Relaxed structures: Zr4CAs4

Biaxial strain was applied to Zr4CAs4 in the (001) plane. Positive strain is tensile. Indices refer to the conventional cell of the ordered crystal (I4/mmm). The atoms and the rest of the lattice relaxed, so that the only stress is the imposed one.

Zr4CAs4 (I4/mmm), +1.5% biaxial strain in the (001) plane, relaxed in PBEsol (VASP):
{"group": "I4/mmm", "cell": {"a": 4.709, "c": 21.138}, "sites": [["As", "4d", 0, 0.5, 0.25], ["As", "4e", 0, 0, 0.0755], ["C", "2b", 0, 0, 0.5], ["Zr", "4c", 0, 0.5, 0], ["Zr", "4e", 0, 0, 0.199]]}

Zr4CAs4 (I4/mmm), +3% biaxial strain in the (001) plane, relaxed in PBEsol (VASP):
{"group": "I4/mmm", "cell": {"a": 4.778, "c": 20.739}, "sites": [["As", "4d", 0, 0.5, 0.25], ["As", "4e", 0, 0, 0.0757], ["C", "2b", 0, 0, 0.5], ["Zr", "4c", 0, 0.5, 0], ["Zr", "4e", 0, 0, 0.2014]]}

Zr4CAs4 (I4/mmm), +4.5% biaxial strain in the (001) plane, relaxed in PBEsol (VASP):
{"group": "I4/mmm", "cell": {"a": 4.848, "c": 20.349}, "sites": [["As", "4d", 0, 0.5, 0.25], ["As", "4e", 0, 0, 0.0759], ["C", "2b", 0, 0, 0.5], ["Zr", "4c", 0, 0.5, 0], ["Zr", "4e", 0, 0, 0.2039]]}

Zr4CAs4 (I4/mmm), +4.5% biaxial strain in the (001) plane, other dimensions held, relaxed in PBEsol (VASP):
{"group": "I4/mmm", "cell": {"a": 4.848, "c": 21.56}, "sites": [["As", "4d", 0, 0.5, 0.25], ["As", "4e", 0, 0, 0.0752], ["C", "2b", 0, 0, 0.5], ["Zr", "4c", 0, 0.5, 0], ["Zr", "4e", 0, 0, 0.2002]]}
